Relaxed structures from a DFT study of the CsCl-type NiAl(110) / about 10 Å of melt-quenched Ta3SiN2 / CsCl-type NiAl(110) junction

They can include metastable forms and reference structures, such as a clean host or a free molecule. Learned potentials proposed many of the starting structures, and made any amorphous part.

The stack (Al80N22Ni80Si11Ta33), relaxed in r2SCAN under constraints:
226
Lattice="9.9204 0 0 3.3068 9.353 0 0 0 42" pbc="T T F"
Ni 1.653 1.169 6.5
Al 4.133 1.169 6.5
Ni 6.614 1.169 6.5
Al 9.094 1.169 6.5
Al 2.48 3.507 6.5
Ni 4.96 3.507 6.5
Al 7.44 3.507 6.5
Ni 9.92 3.507 6.5
Ni 3.307 5.846 6.5
Al 5.787 5.846 6.5
Ni 8.267 5.846 6.5
Al 10.747 5.846 6.5
Al 4.133 8.184 6.5
Ni 6.614 8.184 6.5
Al 9.094 8.184 6.5
Ni 11.574 8.184 6.5
Ni 0 0 8.525
Al 2.48 0 8.525
Ni 4.96 0 8.525
Al 7.44 0 8.525
Al 0.827 2.338 8.525
Ni 3.307 2.338 8.525
Al 5.787 2.338 8.525
Ni 8.267 2.338 8.525
Ni 1.653 4.676 8.525
Al 4.133 4.676 8.525
Ni 6.614 4.676 8.525
Al 9.094 4.676 8.525
Al 2.48 7.015 8.525
Ni 4.96 7.015 8.525
Al 7.44 7.015 8.525
Ni 9.92 7.015 8.525
Ni 6.629 1.141 10.549
Ni 1.679 1.185 10.539
Al 2.48 3.52 10.539
Ni 4.972 3.495 10.521
Al 7.447 3.479 10.545
Ni 9.929 3.519 10.505
Ni 8.24 5.825 10.525
Ni 3.28 5.871 10.524
Al 5.772 5.851 10.524
Ni 6.605 8.187 10.539
Al 4.144 1.157 10.569
Al 9.1 1.161 10.561
Al 10.738 5.855 10.561
Al 4.127 8.205 10.565
Al 9.096 8.172 10.565
Ni 11.57 8.192 10.584
Al 5.784 2.303 12.528
Al 10.714 2.368 12.526
Al 4.123 4.682 12.496
Ni 6.592 4.673 12.522
Al 9.088 4.664 12.523
Al 7.424 7.029 12.546
Al 2.5 0.008 12.584
Ni 9.905 0.021 12.638
Ni 8.255 2.283 12.613
Ni 3.254 2.371 12.578
Ni 1.669 4.696 12.593
Al 2.481 7.017 12.605
Ni 4.962 7.004 12.558
Ni 9.914 6.999 12.624
Ni 8.312 9.3 12.639
Al 10.764 9.318 12.687
Ni 4.928 3.524 14.431
Al 4.07 1.2 14.489
Al 7.401 3.522 14.535
Ni 9.894 3.544 14.537
Ni 3.342 5.726 14.534
Ni 8.262 5.833 14.485
Al 4.318 8.242 14.515
Ni 1.424 1.306 14.571
Al 5.798 5.812 14.586
Ni 6.484 1.28 14.682
Al 10.734 5.789 14.662
Al 9.201 8.094 14.71
Al 8.973 1.223 14.756
Al 2.504 3.496 14.811
Ni 6.82 8.053 14.786
Ni 11.871 7.929 14.876
Si 2.491 0.29 16.236
Si 3.921 6.705 16.445
Si 10.738 9.214 16.354
Ta 8.701 4.863 16.724
Ta 10.647 2.766 16.841
N 2.64 3.363 16.83
Ta 4.978 0.348 16.952
Ta 4.517 4.077 16.96
Ta 7.222 2.443 17.142
Ta 3.358 9.21 17.056
N 6.572 4.559 17.193
Ta 6.571 6.831 17.213
Ta 11.404 6.673 17.441
N 5.174 2.23 17.648
N 10.541 4.731 17.841
N 7.441 8.412 18.335
N 8.143 5.87 18.455
Ta 5.647 9.342 18.795
Ta 2.332 3.924 18.914
Ta 10.791 9.347 18.931
Si 9.778 1.56 18.976
Ta 4.089 6.624 19.007
N 10.291 7.3 18.965
N 4.352 4.542 19.116
N 3.013 1.899 19.274
Ta 6.491 4.844 19.339
Ta 9.374 4.361 19.599
Ta 5.047 1.696 19.727
Si 7.721 2.418 19.92
Ta 8.402 7.289 19.856
N 0.7 1.126 20.477
Ta 11.491 6.666 20.49
N 11.956 8.681 20.487
N 6.099 3.138 20.636
N 9.085 9.282 20.565
N 7.849 5.483 20.931
Ta 2.527 1.738 21.233
N 3.74 6.644 21.197
Ta 4.236 4.494 21.283
Si 1.517 4.149 21.396
Ta 3.746 8.766 21.515
Ta 6.008 6.847 21.559
Ta 7.385 0.17 21.872
Ta 9.58 2.408 22.093
N 5.683 9.022 22.215
Ta 7.744 9.15 22.239
Ta 7.099 4.067 22.318
Ta 9.518 5.647 22.324
N 10.931 7.301 22.459
N 7.728 1.932 22.927
Si 4.068 2.32 23.002
N 5.248 3.591 23.094
Ta 2.837 6.403 23.253
N 3.373 8.38 23.525
Si 7.559 6.83 23.744
Ta 1.782 3.53 24.009
N 10.267 2.099 24.093
Ta 9.984 7.931 24.145
Ta 5.33 8.18 24.122
Ta 6.198 1.584 24.205
Ta 5.314 5.313 24.279
Ta 8.993 0.596 24.362
N 3.339 4.821 24.486
Si 7.632 4.128 24.856
Si 10.023 5.436 24.947
Si 3.535 1.452 25.089
Ni 7.802 8.768 25.085
Al 10.163 2.367 26.301
Al 3.525 4.757 26.434
Al 11.805 7.139 26.386
Al 6.841 0.081 26.53
Ni 7.678 2.406 26.484
Al 6.829 7.053 26.495
Ni 4.389 7.112 26.633
Al 2.001 0.06 26.656
Ni 9.455 0.061 26.728
Al 5.203 2.43 26.694
Ni 6.079 4.728 26.652
Ni 9.352 7.062 26.654
Ni 2.608 2.503 26.791
Ni 11.014 4.604 26.783
Al 8.584 4.748 26.922
Ni 2.728 5.932 28.477
Ni 1.127 1.228 28.639
Al 3.596 1.24 28.65
Al 8.535 1.228 28.611
Ni 4.392 3.598 28.616
Al 5.198 5.925 28.624
Ni 7.643 6.045 28.637
Al 8.509 8.315 28.577
Ni 10.999 8.261 28.559
Ni 6.093 1.256 28.668
Ni 9.435 3.454 28.659
Al 6.902 3.583 28.67
Al 10.192 5.93 28.688
Al 3.569 8.224 28.671
Ni 6.027 8.258 28.704
Al 1.932 3.597 28.782
Al 8.528 4.747 30.644
Al 11.834 7.084 30.639
Al 1.913 0.078 30.689
Ni 4.401 0.07 30.665
Al 6.888 0.058 30.662
Ni 9.362 0.063 30.668
Ni 2.766 2.398 30.708
Al 5.234 2.424 30.672
Ni 7.713 2.397 30.652
Al 10.196 2.394 30.697
Al 3.567 4.769 30.656
Ni 6.048 4.763 30.664
Ni 10.994 4.767 30.728
Ni 4.394 7.092 30.68
Al 6.872 7.092 30.697
Ni 9.343 7.093 30.671
Ni 1.091 1.243 32.697
Al 3.571 1.243 32.697
Ni 6.051 1.243 32.697
Al 8.531 1.243 32.697
Al 1.918 3.581 32.697
Ni 4.398 3.581 32.697
Al 6.878 3.581 32.697
Ni 9.358 3.581 32.697
Ni 2.744 5.919 32.697
Al 5.224 5.919 32.697
Ni 7.705 5.919 32.697
Al 10.185 5.919 32.697
Al 3.571 8.258 32.697
Ni 6.051 8.258 32.697
Al 8.531 8.258 32.697
Ni 11.011 8.258 32.697
Al 1.918 0.074 34.722
Ni 4.398 0.074 34.722
Al 6.878 0.074 34.722
Ni 9.358 0.074 34.722
Ni 2.744 2.412 34.722
Al 5.224 2.412 34.722
Ni 7.705 2.412 34.722
Al 10.185 2.412 34.722
Al 3.571 4.75 34.722
Ni 6.051 4.75 34.722
Al 8.531 4.75 34.722
Ni 11.011 4.75 34.722
Ni 4.398 7.088 34.722
Al 6.878 7.088 34.722
Ni 9.358 7.088 34.722
Al 11.838 7.088 34.722

The stack (Al80N22Ni80Si11Ta33), relaxed in r2SCAN under constraints:
226
Lattice="9.9204 0 0 3.3068 9.353 0 0 0 42" pbc="T T F"
Ni 1.653 1.169 6.5
Al 4.133 1.169 6.5
Ni 6.614 1.169 6.5
Al 9.094 1.169 6.5
Al 2.48 3.507 6.5
Ni 4.96 3.507 6.5
Al 7.44 3.507 6.5
Ni 9.92 3.507 6.5
Ni 3.307 5.846 6.5
Al 5.787 5.846 6.5
Ni 8.267 5.846 6.5
Al 10.747 5.846 6.5
Al 4.133 8.184 6.5
Ni 6.614 8.184 6.5
Al 9.094 8.184 6.5
Ni 11.574 8.184 6.5
Ni 0 0 8.525
Al 2.48 0 8.525
Ni 4.96 0 8.525
Al 7.44 0 8.525
Al 0.827 2.338 8.525
Ni 3.307 2.338 8.525
Al 5.787 2.338 8.525
Ni 8.267 2.338 8.525
Ni 1.653 4.676 8.525
Al 4.133 4.676 8.525
Ni 6.614 4.676 8.525
Al 9.094 4.676 8.525
Al 2.48 7.015 8.525
Ni 4.96 7.015 8.525
Al 7.44 7.015 8.525
Ni 9.92 7.015 8.525
Ni 4.998 3.522 10.517
Al 7.468 3.479 10.523
Ni 8.288 5.813 10.538
Al 10.768 5.831 10.53
Ni 3.327 5.861 10.523
Al 5.801 5.859 10.534
Ni 6.591 8.237 10.531
Al 9.083 8.182 10.515
Ni 1.644 1.198 10.584
Al 4.114 1.208 10.555
Ni 6.598 1.156 10.56
Al 9.092 1.162 10.574
Al 2.511 3.497 10.558
Ni 9.957 3.473 10.574
Al 4.112 8.222 10.563
Ni 11.545 8.185 10.564
Ni 4.933 0.014 12.501
Ni 6.681 4.608 12.51
Ni 1.729 4.67 12.538
Al 4.164 4.686 12.515
Al 7.42 7.04 12.462
Ni 9.915 7.011 12.503
Ni 4.968 7.078 12.538
Al 2.452 0.041 12.607
Al 7.41 0.04 12.632
Al 5.786 2.344 12.581
Ni 8.294 2.363 12.598
Al 9.167 4.619 12.559
Al 2.502 7.023 12.56
Ni 9.877 0.068 12.683
Ni 3.299 2.341 12.715
Al 0.843 2.355 12.703
Ni 8.249 5.848 14.324
Al 5.821 5.806 14.418
Ni 3.337 5.791 14.542
Al 10.739 5.819 14.5
Ni 6.728 8.204 14.509
Al 9.119 8.158 14.493
Al 4.417 1.127 14.636
Ni 4.824 3.589 14.592
Ni 11.645 8.123 14.562
Al 9.021 1.243 14.671
Al 7.247 3.388 14.7
Al 2.39 3.568 14.71
Al 4.161 8.17 14.65
Ni 1.85 1.114 14.824
Ni 9.617 3.716 15.032
Ni 6.95 0.35 15.969
Si 6.105 7.277 16.396
Si 10.727 2.359 16.461
Si 10.783 7.419 16.557
Ta 7.851 5.438 16.714
Si 3.072 1.697 16.847
Ta 4.57 5.098 16.813
Ta 5.574 2.329 16.87
Si 12.205 9.252 16.948
Ta 10.882 4.914 17.3
Ta 8.026 8.809 17.307
Ta 8.308 2.529 17.382
N 9.323 6.75 17.368
Ta 4.784 9.18 17.623
N 4.75 7.035 17.684
N 2.932 4.907 17.962
Ta 2.761 6.972 18.261
Si 6.316 4.175 18.489
N 4.865 1.355 18.556
Ta 6.409 6.769 19.012
Ta 10.782 2.58 19.108
Ta 3.736 3.273 19.079
N 10.239 4.794 19.257
N 7.98 8.172 19.333
Ta 9.951 7.055 19.351
N 1.239 0.617 19.523
N 8.601 2.337 19.453
Ta 8.986 0.268 19.575
Ta 3.351 0.476 19.67
Ta 6.45 1.768 19.843
Ta 8.351 4.759 20.007
N 11.871 6.476 20.157
N 10.474 8.988 20.279
N 5.36 6.455 20.747
N 3.563 4.293 20.904
Ta 5.608 4.346 21.046
Ta 11.479 4.536 20.965
N 8.898 6.536 21.152
N 3.29 8.543 21.15
Ta 3.502 6.641 21.407
N 10.708 2.639 21.472
Ta 8.804 8.69 21.477
Ta 1.248 0.687 21.676
Ta 8.657 2.774 21.715
N 6.568 9.128 21.715
N 7.487 4.672 21.983
Ta 6.899 6.814 22.1
Ta 3.95 2.006 22.18
Ta 11.54 9.149 22.272
Si 6.419 1.72 22.537
Ta 9.403 5.494 22.927
N 5.126 3.759 22.954
N 10.15 7.811 23.122
N 11.471 4.972 23.168
N 3.724 6.331 23.377
N 9.092 3.535 23.646
Ta 1.207 2.77 23.726
Ta 6.247 9.043 23.823
Ta 6.877 4.282 23.951
Ta 3.489 4.37 23.994
Ta 11.795 6.935 24.086
Si 0.223 0.016 24.247
Ta 9.16 9.287 24.237
Si 5.218 6.699 24.251
Ta 8.195 1.785 24.38
Si 7.808 6.882 24.528
Si 3.578 1.927 24.782
Ni 4.236 8.009 25.947
Ni 5.783 5.48 26.1
Ni 2.431 3.367 26.315
Al 1.815 0.929 26.359
Al 5.041 3.181 26.393
Al 9.964 3.264 26.429
Ni 10.793 5.621 26.369
Ni 9.128 7.752 26.366
Ni 4.307 0.655 26.468
Ni 9.329 0.925 26.481
Ni 7.473 3.212 26.496
Al 8.325 5.444 26.485
Al 3.335 5.682 26.479
Al 6.632 7.848 26.526
Al 6.759 0.852 26.585
Al 11.665 7.976 26.572
Ni 0.956 2.041 28.42
Al 3.406 2.06 28.397
Al 1.713 4.396 28.434
Ni 4.175 4.4 28.416
Al 6.648 4.405 28.448
Al 5.037 6.717 28.39
Al 3.458 9.038 28.443
Al 8.377 2.038 28.489
Ni 5.867 2.065 28.468
Ni 9.153 4.379 28.492
Ni 7.544 6.714 28.494
Al 10.014 6.71 28.463
Al 8.409 9.025 28.498
Ni 5.925 9.075 28.47
Ni 2.552 6.708 28.569
Ni 10.897 9.035 28.588
Al 1.753 0.875 30.48
Ni 4.235 0.9 30.484
Al 6.707 0.893 30.508
Ni 9.195 0.864 30.51
Ni 2.558 3.199 30.467
Al 5.042 3.232 30.477
Ni 7.527 3.224 30.499
Al 10.014 3.198 30.482
Al 3.408 5.531 30.501
Ni 10.832 5.531 30.494
Ni 5.885 5.573 30.477
Al 8.355 5.55 30.504
Ni 4.252 7.882 30.465
Al 6.716 7.899 30.494
Ni 9.2 7.888 30.514
Al 11.684 7.877 30.54
Ni 0.92 2.041 32.513
Al 3.401 2.041 32.513
Ni 5.881 2.041 32.513
Al 8.361 2.041 32.513
Al 1.747 4.38 32.513
Ni 4.227 4.38 32.513
Al 6.707 4.38 32.513
Ni 9.187 4.38 32.513
Ni 2.574 6.718 32.513
Al 5.054 6.718 32.513
Ni 7.534 6.718 32.513
Al 10.014 6.718 32.513
Al 3.401 9.056 32.513
Ni 5.881 9.056 32.513
Al 8.361 9.056 32.513
Ni 10.841 9.056 32.513
Al 1.747 0.872 34.538
Ni 4.227 0.872 34.538
Al 6.707 0.872 34.538
Ni 9.187 0.872 34.538
Ni 2.574 3.21 34.538
Al 5.054 3.21 34.538
Ni 7.534 3.21 34.538
Al 10.014 3.21 34.538
Al 3.401 5.549 34.538
Ni 5.881 5.549 34.538
Al 8.361 5.549 34.538
Ni 10.841 5.549 34.538
Ni 4.227 7.887 34.538
Al 6.707 7.887 34.538
Ni 9.187 7.887 34.538
Al 11.668 7.887 34.538

The stack (Al80N22Ni80Si11Ta33), relaxed in r2SCAN under constraints:
226
Lattice="9.9204 0 0 3.3068 9.353 0 0 0 42" pbc="T T F"
Ni 1.653 1.169 6.5
Al 4.133 1.169 6.5
Ni 6.614 1.169 6.5
Al 9.094 1.169 6.5
Al 2.48 3.507 6.5
Ni 4.96 3.507 6.5
Al 7.44 3.507 6.5
Ni 9.92 3.507 6.5
Ni 3.307 5.846 6.5
Al 5.787 5.846 6.5
Ni 8.267 5.846 6.5
Al 10.747 5.846 6.5
Al 4.133 8.184 6.5
Ni 6.614 8.184 6.5
Al 9.094 8.184 6.5
Ni 11.574 8.184 6.5
Ni 0 0 8.525
Al 2.48 0 8.525
Ni 4.96 0 8.525
Al 7.44 0 8.525
Al 0.827 2.338 8.525
Ni 3.307 2.338 8.525
Al 5.787 2.338 8.525
Ni 8.267 2.338 8.525
Ni 1.653 4.676 8.525
Al 4.133 4.676 8.525
Ni 6.614 4.676 8.525
Al 9.094 4.676 8.525
Al 2.48 7.015 8.525
Ni 4.96 7.015 8.525
Al 7.44 7.015 8.525
Ni 9.92 7.015 8.525
Ni 1.653 1.185 10.519
Al 2.482 3.512 10.533
Ni 9.926 3.512 10.531
Ni 3.293 5.849 10.527
Al 5.785 5.836 10.539
Al 10.734 5.854 10.542
Al 4.126 8.193 10.528
Ni 6.603 8.175 10.502
Ni 11.578 8.196 10.544
Al 4.149 1.166 10.551
Ni 6.621 1.162 10.604
Al 9.088 1.175 10.558
Ni 4.971 3.504 10.557
Al 7.444 3.488 10.566
Ni 8.254 5.821 10.551
Al 9.095 8.181 10.559
Al 2.506 0.017 12.499
Ni 3.309 2.37 12.544
Ni 11.541 4.665 12.535
Ni 4.954 7.045 12.519
Al 7.442 7.039 12.531
Ni 5.011 0.018 12.608
Al 5.806 2.348 12.633
Ni 8.268 2.299 12.634
Al 10.733 2.326 12.574
Al 9.075 4.647 12.593
Al 4.099 4.709 12.554
Ni 6.616 4.669 12.584
Al 2.473 6.981 12.566
Ni 9.917 6.999 12.586
Al 10.763 9.329 12.635
Ni 13.201 9.333 12.565
Ni 1.68 1.106 14.521
Al 5.761 5.924 14.487
Al 4.212 8.185 14.504
Ni 6.728 8.332 14.514
Al 4.12 1.305 14.552
Ni 9.845 3.414 14.625
Al 2.416 3.514 14.566
Ni 4.954 3.707 14.561
Al 10.671 5.749 14.592
Ni 8.145 5.851 14.586
Al 9.12 8.108 14.63
Ni 11.678 8.058 14.629
Al 9.177 1.097 14.717
Al 7.452 3.495 14.714
Ni 3.252 5.841 14.696
Ni 6.654 1.039 14.819
Si 5.667 2.459 16.362
Si 7.168 7.199 16.408
Si 10.882 8.999 16.468
Si 4.437 6.677 16.59
Ta 1.273 2.24 16.785
Ta 9.168 5.087 16.912
Ta 3.669 4.237 16.975
Ta 6.399 4.832 17.122
Ta 11.598 6.513 17.067
Ta 3.548 8.954 17.07
Ta 4.164 0.408 17.183
Ta 8.172 1.968 17.233
Si 9.191 7.79 17.636
N 2.136 0.529 17.739
N 9.737 3.292 17.76
N 2.584 3.069 18.132
N 4.915 4.652 18.624
N 7.859 5.025 18.682
N 4.739 1.561 18.86
Ta 11.238 4.379 19.036
Ta 5.668 8.169 18.975
Ta 11.413 8.678 19.103
Ta 3.573 6.233 19.19
N 3.585 8.401 19.18
N 8.358 1.329 19.336
N 11.322 6.543 19.41
Ta 2.736 1.703 19.628
Ta 8.636 3.318 19.601
Ta 9.196 6.319 19.813
Ta 8.248 9.098 19.824
Ta 6.251 5.259 20.048
N 7.286 7.207 19.993
Si 5.538 2.638 20.069
N 10.717 2.572 20.079
Ta 10.149 0.669 20.575
N 2.611 4.722 20.622
N 5.927 1.239 21.085
N 11.974 8.531 21.329
Si 5.974 9.218 21.561
Ta 11.647 6.41 21.655
Ta 4.176 4.596 21.844
Ta 11.103 3.408 21.938
N 9.646 6.849 21.915
Si 8.277 4.166 21.981
Ta 10.029 8.985 22.017
N 5.893 5.741 22.187
Ta 7.578 7.105 22.153
Ta 4.304 1.753 22.326
N 10.24 1.422 22.509
N 3.311 6.482 22.945
Ta 12.852 8.776 23.255
N 8.479 9.099 23.296
N 7.842 0.695 23.446
Ta 9.685 5.4 23.76
Ta 6.397 4.131 23.875
Ta 5.075 6.73 23.872
Ta 8.815 2.387 23.955
N 10.721 3.586 24.11
Ta 1.507 1.562 24.215
Ta 2.652 4.712 24.18
N 4.796 8.743 24.245
Ta 6.188 1.253 24.437
Ta 6.856 9.091 24.435
Si 7.571 6.52 24.743
Si 11.08 7.303 24.686
Si 3.952 2.435 24.894
Ni 8.072 3.553 26.145
Al 10.576 3.587 26.258
Ni 4.893 8.253 26.304
Al 4.023 5.85 26.395
Ni 9.921 1.291 26.469
Ni 6.433 5.713 26.474
Ni 11.456 5.866 26.5
Ni 9.9 8.242 26.527
Al 12.384 8.301 26.532
Al 5.663 3.4 26.555
Ni 3.062 3.593 26.64
Al 9.041 5.823 26.617
Ni 4.933 0.993 26.662
Al 2.488 1.173 26.747
Al 7.488 1.212 26.712
Al 7.402 8.08 26.796
Al 0.818 0.038 28.529
Al 9.035 2.422 28.519
Ni 4.875 4.703 28.505
Al 7.365 4.65 28.507
Al 5.715 7.01 28.528
Ni 3.274 7.069 28.483
Ni 8.305 0.058 28.618
Ni 6.513 2.323 28.649
Al 4.06 2.368 28.61
Ni 1.549 2.453 28.561
Ni 9.884 4.719 28.586
Al 2.408 4.766 28.603
Al 10.73 7.062 28.566
Ni 3.315 0.007 28.693
Ni 8.265 6.965 28.657
Al 9.097 9.326 28.661
Al 2.425 1.223 30.607
Ni 4.919 1.198 30.645
Al 7.412 1.19 30.623
Ni 9.886 1.209 30.573
Ni 8.209 3.535 30.58
Al 10.693 3.544 30.61
Ni 3.258 3.563 30.615
Al 5.726 3.55 30.598
Al 9.058 5.844 30.628
Al 4.098 5.891 30.576
Ni 6.572 5.856 30.585
Ni 11.535 5.884 30.645
Ni 4.953 8.223 30.568
Al 7.416 8.183 30.641
Ni 9.909 8.176 30.641
Al 12.395 8.208 30.594
Al 0.782 0.024 32.627
Ni 3.262 0.024 32.627
Al 5.742 0.024 32.627
Ni 8.222 0.024 32.627
Ni 1.609 2.362 32.627
Al 4.089 2.362 32.627
Ni 6.569 2.362 32.627
Al 9.049 2.362 32.627
Al 2.435 4.7 32.627
Ni 4.916 4.7 32.627
Al 7.396 4.7 32.627
Ni 9.876 4.7 32.627
Ni 3.262 7.039 32.627
Al 5.742 7.039 32.627
Ni 8.222 7.039 32.627
Al 10.702 7.039 32.627
Al 2.435 1.193 34.652
Ni 4.916 1.193 34.652
Al 7.396 1.193 34.652
Ni 9.876 1.193 34.652
Ni 3.262 3.531 34.652
Al 5.742 3.531 34.652
Ni 8.222 3.531 34.652
Al 10.702 3.531 34.652
Al 4.089 5.87 34.652
Ni 6.569 5.87 34.652
Al 9.049 5.87 34.652
Ni 11.529 5.87 34.652
Ni 4.916 8.208 34.652
Al 7.396 8.208 34.652
Ni 9.876 8.208 34.652
Al 12.356 8.208 34.652

One of the parted halves (Al40N22Ni41Si11Ta33), relaxed in r2SCAN with the first 32 atoms held:
147
Lattice="9.9204 0 0 3.3068 9.353 0 0 0 42" pbc="T T F"
Ni 1.653 1.169 6.5
Al 4.133 1.169 6.5
Ni 6.614 1.169 6.5
Al 9.094 1.169 6.5
Al 2.48 3.507 6.5
Ni 4.96 3.507 6.5
Al 7.44 3.507 6.5
Ni 9.92 3.507 6.5
Ni 3.307 5.846 6.5
Al 5.787 5.846 6.5
Ni 8.267 5.846 6.5
Al 10.747 5.846 6.5
Al 4.133 8.184 6.5
Ni 6.614 8.184 6.5
Al 9.094 8.184 6.5
Ni 11.574 8.184 6.5
Ni 0 0 8.525
Al 2.48 0 8.525
Ni 4.96 0 8.525
Al 7.44 0 8.525
Al 0.827 2.338 8.525
Ni 3.307 2.338 8.525
Al 5.787 2.338 8.525
Ni 8.267 2.338 8.525
Ni 1.653 4.676 8.525
Al 4.133 4.676 8.525
Ni 6.614 4.676 8.525
Al 9.094 4.676 8.525
Al 2.48 7.015 8.525
Ni 4.96 7.015 8.525
Al 7.44 7.015 8.525
Ni 9.92 7.015 8.525
Ni 6.628 1.141 10.55
Ni 1.679 1.181 10.536
Al 2.481 3.518 10.535
Ni 4.973 3.489 10.522
Al 7.446 3.479 10.547
Ni 9.929 3.517 10.507
Al 5.771 5.848 10.525
Ni 8.237 5.828 10.526
Ni 3.277 5.872 10.523
Ni 6.6 8.184 10.54
Al 4.145 1.154 10.571
Al 9.099 1.162 10.564
Al 10.736 5.857 10.557
Al 4.125 8.204 10.565
Al 9.092 8.175 10.564
Ni 11.567 8.193 10.586
Al 5.788 2.3 12.531
Al 10.718 2.366 12.522
Al 4.123 4.683 12.484
Ni 6.595 4.672 12.53
Al 9.084 4.666 12.516
Al 2.506 0.008 12.583
Ni 9.909 0.02 12.639
Ni 8.256 2.291 12.623
Ni 3.256 2.367 12.575
Ni 1.667 4.699 12.58
Ni 4.959 7.004 12.556
Al 7.418 7.032 12.553
Ni 9.902 7.002 12.61
Al 12.395 7.025 12.608
Ni 8.317 9.297 12.649
Al 10.764 9.323 12.688
Ni 4.924 3.534 14.412
Al 4.069 1.205 14.497
Ni 9.884 3.548 14.516
Ni 3.345 5.721 14.511
Ni 8.264 5.823 14.48
Al 4.34 8.252 14.517
Ni 1.435 1.306 14.566
Al 7.392 3.508 14.57
Al 5.803 5.816 14.595
Al 10.735 5.789 14.641
Ni 6.481 1.284 14.696
Al 9.218 8.09 14.717
Al 8.984 1.221 14.751
Al 2.494 3.499 14.795
Ni 6.832 8.053 14.809
Ni 11.908 7.911 14.919
Si 2.499 0.311 16.26
Si 10.758 9.246 16.349
Si 3.885 6.716 16.421
Ta 8.684 4.882 16.73
Ta 10.626 2.779 16.819
N 2.625 3.373 16.803
Ta 4.523 4.049 16.933
Ta 4.977 0.35 16.958
Ta 3.388 9.234 17.068
N 6.565 4.552 17.225
Ta 7.22 2.441 17.279
Ta 6.549 6.822 17.259
Ta 11.368 6.7 17.404
N 5.146 2.216 17.632
N 10.525 4.754 17.813
N 7.432 8.414 18.33
N 8.126 5.826 18.506
Ta 2.362 0.066 18.869
Ta 2.3 3.922 18.865
N 10.242 7.281 18.942
Ta 10.803 9.27 18.93
Si 9.867 1.583 19.002
N 4.294 4.624 19.003
Ta 4.067 6.698 18.976
N 3.124 1.96 19.343
Ta 6.454 4.75 19.354
Ta 9.377 4.383 19.577
Ta 5.192 1.777 19.782
Ta 8.331 7.326 19.825
Si 7.851 2.357 19.957
N 0.906 1.06 20.449
Ta 11.465 6.75 20.482
N 12.01 8.754 20.453
N 9.151 9.257 20.523
N 5.641 3.429 20.852
N 7.719 5.491 21.032
Ta 4.068 4.658 21.109
N 3.743 6.752 21.187
Ta 2.665 1.817 21.305
Si 1.509 4.256 21.344
Ta 3.699 8.824 21.621
Ta 6.04 6.802 21.66
Ta 7.482 0.426 21.791
Ta 9.756 2.415 21.943
Ta 7.076 3.716 22.249
Ta 7.798 9.204 22.178
Ta 9.438 5.723 22.252
N 5.679 8.948 22.272
N 10.832 7.414 22.391
Ta 2.788 6.371 23.143
N 8.063 2.108 23.157
Si 4.093 2.183 23.463
N 5.58 3.213 23.784
Ta 1.952 3.686 23.827
N 3.208 8.178 23.89
N 10.64 2.142 23.977
Ta 5.567 5.325 24.066
Ta 9.979 7.949 24.081
Ta 5.225 8.305 24.133
Ta 9.293 0.689 24.158
Ta 6.461 1.424 24.208
N 3.613 4.896 24.216
Si 7.508 7.265 24.232
Si 8.262 5.056 24.524
Ni 4.241 0.181 24.699
Si 2.151 1.359 25.039
Si 10.522 5.583 24.984

One of the parted halves (Al40Ni39), relaxed in r2SCAN with the first 32 atoms held:
79
Lattice="9.9204 0 0 3.3068 9.353 0 0 0 42" pbc="T T F"
Ni 1.091 1.243 32.697
Al 3.571 1.243 32.697
Ni 6.051 1.243 32.697
Al 8.531 1.243 32.697
Al 1.918 3.581 32.697
Ni 4.398 3.581 32.697
Al 6.878 3.581 32.697
Ni 9.358 3.581 32.697
Ni 2.744 5.919 32.697
Al 5.224 5.919 32.697
Ni 7.705 5.919 32.697
Al 10.185 5.919 32.697
Al 3.571 8.258 32.697
Ni 6.051 8.258 32.697
Al 8.531 8.258 32.697
Ni 11.011 8.258 32.697
Al 1.918 0.074 34.722
Ni 4.398 0.074 34.722
Al 6.878 0.074 34.722
Ni 9.358 0.074 34.722
Ni 2.744 2.412 34.722
Al 5.224 2.412 34.722
Ni 7.705 2.412 34.722
Al 10.185 2.412 34.722
Al 3.571 4.75 34.722
Ni 6.051 4.75 34.722
Al 8.531 4.75 34.722
Ni 11.011 4.75 34.722
Ni 4.398 7.088 34.722
Al 6.878 7.088 34.722
Ni 9.358 7.088 34.722
Al 11.838 7.088 34.722
Al 10.148 2.415 26.546
Al 8.522 4.714 26.548
Al 3.579 4.787 26.549
Al 11.873 7.085 26.545
Al 6.887 0.022 26.608
Al 1.909 0.126 26.607
Al 5.18 2.437 26.609
Al 6.923 7.067 26.609
Ni 9.358 0.072 26.737
Ni 7.641 2.366 26.728
Ni 6.051 4.752 26.738
Ni 11.011 4.75 26.748
Ni 4.461 7.136 26.727
Ni 2.676 2.51 26.756
Ni 9.426 6.991 26.756
Al 3.589 1.22 28.552
Al 8.535 1.235 28.65
Al 6.873 3.586 28.649
Al 5.229 5.915 28.65
Al 8.513 8.281 28.552
Ni 6.06 1.247 28.681
Ni 1.099 1.261 28.689
Al 1.906 3.6 28.68
Ni 4.38 3.582 28.69
Ni 9.347 3.569 28.679
Ni 2.755 5.93 28.68
Ni 7.722 5.92 28.689
Al 10.196 5.9 28.68
Ni 11.004 8.239 28.689
Al 3.567 8.265 28.65
Ni 6.042 8.254 28.681
Ni 4.398 0.074 30.616
Al 1.92 0.075 30.68
Al 6.876 0.073 30.68
Ni 9.358 0.073 30.679
Ni 2.754 2.4 30.66
Al 5.223 2.41 30.68
Ni 7.707 2.412 30.672
Al 10.185 2.412 30.688
Ni 11.01 4.75 30.701
Al 3.57 4.75 30.688
Ni 6.051 4.751 30.677
Al 8.532 4.75 30.687
Ni 4.396 7.089 30.672
Al 6.879 7.091 30.68
Ni 9.348 7.101 30.659
Al 11.837 7.088 30.688
